Relaxed structures: CdAs2

Films of CdAs2 with (001) faces were cut to different thicknesses. Each has the bulk's composition, and bare surfaces. The in-plane lattice was held at the bulk's, and all atoms relaxed.

CdAs2 (P41212), relaxed in r2SCAN+D3(BJ):
{"group": "P4_12_12", "cell": {"a": 5.601, "c": 20.607}, "sites": [["As", "8b", 0.0069, 0.0249, 0.127], ["As", "8b", 0.1842, 0.71, 0.0605], ["Cd", "8b", 0.128, 0.356, 0.299]]}

The (001) surface of CdAs2 (P41212), 5.1 Å film, relaxed in HSE06:
6
Lattice="5.6452 0 0 0 5.6452 0 0 0 16.1249" pbc="T T F"
As 4.449 4.068 6.536
Cd 0.577 2.185 6.958
As 2.836 2.972 8.072
As 0.014 5.496 8.053
Cd 3.4 0.638 9.167
As 1.626 4.4 9.589

The (001) surface of CdAs2 (P41212), 5.1 Å film, relaxed in PBEsol:
6
Lattice="5.5978 0 0 0 5.5978 0 0 0 16.1249" pbc="T T F"
As 4.41 4.062 6.518
Cd 0.56 2.196 6.982
As 2.825 2.931 8.07
As 0.026 5.466 8.055
Cd 3.359 0.603 9.143
As 1.612 4.335 9.607

The (001) surface of CdAs2 (P41212), 5.1 Å film, relaxed in r2SCAN:
6
Lattice="5.6386 0 0 0 5.6386 0 0 0 16.1249" pbc="T T F"
As 4.443 4.083 6.53
Cd 0.57 2.2 6.965
As 2.84 2.958 8.071
As 0.021 5.499 8.053
Cd 3.39 0.619 9.16
As 1.624 4.375 9.595

The (001) surface of CdAs2 (P41212), 5.1 Å film, relaxed in r2SCAN+D3(BJ):
6
Lattice="5.6019 0 0 0 5.6019 0 0 0 16.1249" pbc="T T F"
As 4.409 4.072 6.525
Cd 0.567 2.187 6.949
As 2.826 2.934 8.064
As 0.025 5.469 8.061
Cd 3.368 0.614 9.176
As 1.609 4.331 9.6

The (001) surface of CdAs2 (P41212), 10.3 Å film, relaxed in HSE06:
12
Lattice="5.6452 0 0 0 5.6452 0 0 0 21.2726" pbc="T T F"
As 4.33 4.038 6.515
Cd 0.492 2.172 6.933
As 2.77 2.903 8.05
As 5.469 5.521 8.027
As 1.665 4.583 9.366
Cd 3.538 0.823 9.626
Cd 0.823 3.538 11.647
As 4.583 1.665 11.906
As 2.903 2.77 13.223
As 5.521 5.469 13.245
Cd 2.172 0.492 14.34
As 4.038 4.33 14.757

The (001) surface of CdAs2 (P41212), 10.3 Å film, relaxed in PBEsol:
12
Lattice="5.5978 0 0 0 5.5978 0 0 0 21.2726" pbc="T T F"
As 4.274 4.03 6.517
Cd 0.462 2.189 6.978
As 5.403 5.502 8.049
As 2.743 2.867 8.067
As 1.649 4.552 9.395
Cd 3.493 0.819 9.642
Cd 0.819 3.493 11.631
As 4.552 1.649 11.877
As 2.867 2.743 13.205
As 5.502 5.403 13.224
Cd 2.189 0.462 14.294
As 4.03 4.274 14.755

The (001) surface of CdAs2 (P41212), 10.3 Å film, relaxed in r2SCAN:
12
Lattice="5.6386 0 0 0 5.6386 0 0 0 21.2726" pbc="T T F"
As 4.314 4.053 6.514
Cd 0.48 2.193 6.945
As 5.456 5.531 8.027
As 2.765 2.899 8.057
As 1.655 4.576 9.378
Cd 3.523 0.815 9.629
Cd 0.815 3.523 11.644
As 4.576 1.655 11.895
As 2.899 2.765 13.216
As 5.531 5.456 13.245
Cd 2.193 0.48 14.327
As 4.053 4.314 14.758

The (001) surface of CdAs2 (P41212), 10.3 Å film, relaxed in r2SCAN+D3(BJ):
12
Lattice="5.6019 0 0 0 5.6019 0 0 0 21.2726" pbc="T T F"
As 4.279 4.039 6.514
Cd 0.477 2.182 6.944
As 5.416 5.502 8.039
As 2.752 2.875 8.059
As 1.643 4.543 9.381
Cd 3.493 0.811 9.643
Cd 0.811 3.493 11.63
As 4.543 1.643 11.892
As 2.875 2.752 13.213
As 5.502 5.416 13.233
Cd 2.182 0.477 14.328
As 4.039 4.279 14.759

The (001) surface of CdAs2 (P41212), 15.4 Å film, relaxed in HSE06:
18
Lattice="5.6452 0 0 0 5.6452 0 0 0 26.4203" pbc="T T F"
As 4.334 3.998 6.495
Cd 0.501 2.137 6.912
As 2.775 2.867 8.034
As 5.476 5.485 8.001
As 1.668 4.549 9.346
Cd 3.547 0.781 9.603
Cd 0.839 3.518 11.638
As 4.602 1.627 11.882
As 2.877 2.66 13.192
As 5.591 5.482 13.228
As 3.866 4.449 14.538
Cd 1.983 0.695 14.782
Cd 4.921 3.604 16.818
As 1.155 1.726 17.075
As 0.047 0.044 18.386
As 2.992 2.662 18.419
Cd 2.322 4.96 19.509
As 4.134 1.175 19.926

The (001) surface of CdAs2 (P41212), 15.4 Å film, relaxed in PBEsol:
18
Lattice="5.5978 0 0 0 5.5978 0 0 0 26.4203" pbc="T T F"
As 4.27 3.985 6.518
Cd 0.464 2.151 6.977
As 5.403 5.462 8.041
As 2.742 2.827 8.075
As 1.642 4.514 9.396
Cd 3.496 0.77 9.639
Cd 0.829 3.466 11.644
As 4.569 1.602 11.873
As 2.829 2.613 13.192
As 5.568 5.412 13.228
As 3.828 4.401 14.547
Cd 1.97 0.667 14.776
Cd 4.9 3.569 16.781
As 1.157 1.715 17.024
As 0.057 0.028 18.345
As 2.994 2.663 18.38
Cd 2.334 4.949 19.443
As 4.127 1.186 19.902

The (001) surface of CdAs2 (P41212), 15.4 Å film, relaxed in r2SCAN:
18
Lattice="5.6386 0 0 0 5.6386 0 0 0 26.4203" pbc="T T F"
As 4.313 4.01 6.499
Cd 0.484 2.156 6.929
As 2.766 2.86 8.048
As 5.458 5.493 8.004
As 1.652 4.54 9.362
Cd 3.528 0.77 9.611
Cd 0.827 3.5 11.641
As 4.592 1.612 11.876
As 2.866 2.646 13.187
As 5.592 5.466 13.234
As 3.866 4.432 14.544
Cd 1.993 0.681 14.779
Cd 4.93 3.589 16.81
As 1.167 1.72 17.058
As 0.054 0.041 18.373
As 3 2.674 18.416
Cd 2.335 4.975 19.492
As 4.145 1.191 19.922

The (001) surface of CdAs2 (P41212), 15.4 Å film, relaxed in r2SCAN+D3(BJ):
18
Lattice="5.6019 0 0 0 5.6019 0 0 0 26.4203" pbc="T T F"
As 4.277 3.995 6.512
Cd 0.482 2.145 6.941
As 5.417 5.464 8.028
As 2.753 2.837 8.065
As 1.637 4.507 9.378
Cd 3.498 0.763 9.637
Cd 0.821 3.473 11.64
As 4.563 1.599 11.881
As 2.84 2.625 13.188
As 5.563 5.426 13.232
As 3.84 4.4 14.539
Cd 1.98 0.672 14.78
Cd 4.905 3.564 16.783
As 1.164 1.706 17.042
As 0.048 0.036 18.356
As 2.985 2.663 18.392
Cd 2.319 4.946 19.479
As 4.126 1.195 19.909

The (001) surface of CdAs2 (P41212), 20.6 Å film, relaxed in HSE06:
24
Lattice="5.6452 0 0 0 5.6452 0 0 0 31.568" pbc="T T F"
As 4.366 4.014 6.474
Cd 0.533 2.154 6.89
As 2.808 2.883 8.014
As 5.508 5.502 7.979
As 1.699 4.566 9.325
Cd 3.58 0.796 9.581
Cd 0.867 3.534 11.617
As 4.634 1.64 11.862
As 2.906 2.675 13.167
As 5.62 5.496 13.211
As 3.894 4.46 14.518
Cd 2.018 0.711 14.759
Cd 4.934 3.627 16.809
As 1.185 1.751 17.05
As 0.149 0.025 18.357
As 2.971 2.739 18.401
As 4.005 1.012 19.706
Cd 2.111 4.778 19.951
Cd 4.849 2.066 21.987
As 1.08 3.946 22.243
As 0.144 0.137 23.589
As 2.762 2.838 23.554
Cd 3.491 5.112 24.678
As 1.631 1.279 25.094

The (001) surface of CdAs2 (P41212), 20.6 Å film, relaxed in PBEsol:
24
Lattice="5.5978 0 0 0 5.5978 0 0 0 31.568" pbc="T T F"
As 4.317 4.008 6.518
Cd 0.513 2.176 6.978
As 5.451 5.486 8.04
As 2.789 2.851 8.078
As 1.687 4.538 9.398
Cd 3.543 0.792 9.638
Cd 0.865 3.488 11.643
As 4.61 1.62 11.876
As 2.866 2.632 13.187
As 0.006 5.429 13.234
As 3.864 4.414 14.548
Cd 2.014 0.687 14.773
Cd 4.911 3.584 16.795
As 1.184 1.734 17.02
As 0.169 5.591 18.334
As 2.966 2.732 18.381
As 3.977 0.988 19.692
Cd 2.11 4.733 19.925
Cd 4.806 2.055 21.93
As 1.06 3.911 22.17
As 0.112 0.147 23.528
As 2.747 2.809 23.49
Cd 3.422 5.085 24.59
As 1.589 1.281 25.05

The (001) surface of CdAs2 (P41212), 20.6 Å film, relaxed in r2SCAN:
24
Lattice="5.6386 0 0 0 5.6386 0 0 0 31.568" pbc="T T F"
As 4.351 4.031 6.482
Cd 0.524 2.178 6.912
As 2.805 2.881 8.032
As 5.497 5.514 7.987
As 1.69 4.56 9.346
Cd 3.567 0.789 9.595
Cd 0.86 3.518 11.623
As 4.629 1.627 11.862
As 2.899 2.661 13.166
As 5.626 5.479 13.222
As 3.899 4.442 14.528
Cd 2.032 0.697 14.762
Cd 4.942 3.606 16.806
As 1.196 1.74 17.04
As 0.159 0.012 18.346
As 2.977 2.74 18.402
As 4.011 1.009 19.706
Cd 2.121 4.779 19.945
Cd 4.849 2.072 21.973
As 1.078 3.949 22.222
As 2.757 2.834 23.535
As 0.125 0.142 23.581
Cd 3.461 5.115 24.656
As 1.608 1.287 25.086

The (001) surface of CdAs2 (P41212), 20.6 Å film, relaxed in r2SCAN+D3(BJ):
24
Lattice="5.6019 0 0 0 5.6019 0 0 0 31.568" pbc="T T F"
As 4.313 4.013 6.51
Cd 0.519 2.165 6.94
As 5.454 5.483 8.025
As 2.789 2.856 8.065
As 1.672 4.527 9.377
Cd 3.535 0.781 9.635
Cd 0.853 3.49 11.637
As 4.6 1.611 11.88
As 2.873 2.639 13.179
As 5.595 5.438 13.236
As 3.871 4.407 14.537
Cd 2.021 0.686 14.774
Cd 4.915 3.581 16.794
As 1.195 1.731 17.031
As 0.164 0.006 18.332
As 2.963 2.729 18.389
As 3.991 1.002 19.688
Cd 2.112 4.749 19.931
Cd 4.821 2.067 21.933
As 1.075 3.93 22.191
As 0.119 0.148 23.543
As 2.746 2.813 23.503
Cd 3.437 5.083 24.628
As 1.589 1.289 25.058
